Relaxed structures from a DFT study of the gas-phase ligand exchange TiI4 + BCl3 → TiClI3 + BCl2I

They can include metastable forms and fragments. Learned potentials proposed many of the starting structures.

An intermediate (1 B, 3 Cl, 4 I and 1 Ti atoms, singlet), relaxed in ωB97X-D3(BJ):
9
pbc="F F F"
Ti 0.784 -0.848 0.846
I 0.18 -0.721 -1.781
I -0.157 -1.663 3.032
I 2.432 0.935 1.313
I 2.225 -2.836 0.278
Cl -1.231 0.606 0.725
B -1.165 1.049 -1.137
Cl -2.777 0.898 -1.876
Cl -0.291 2.58 -1.399
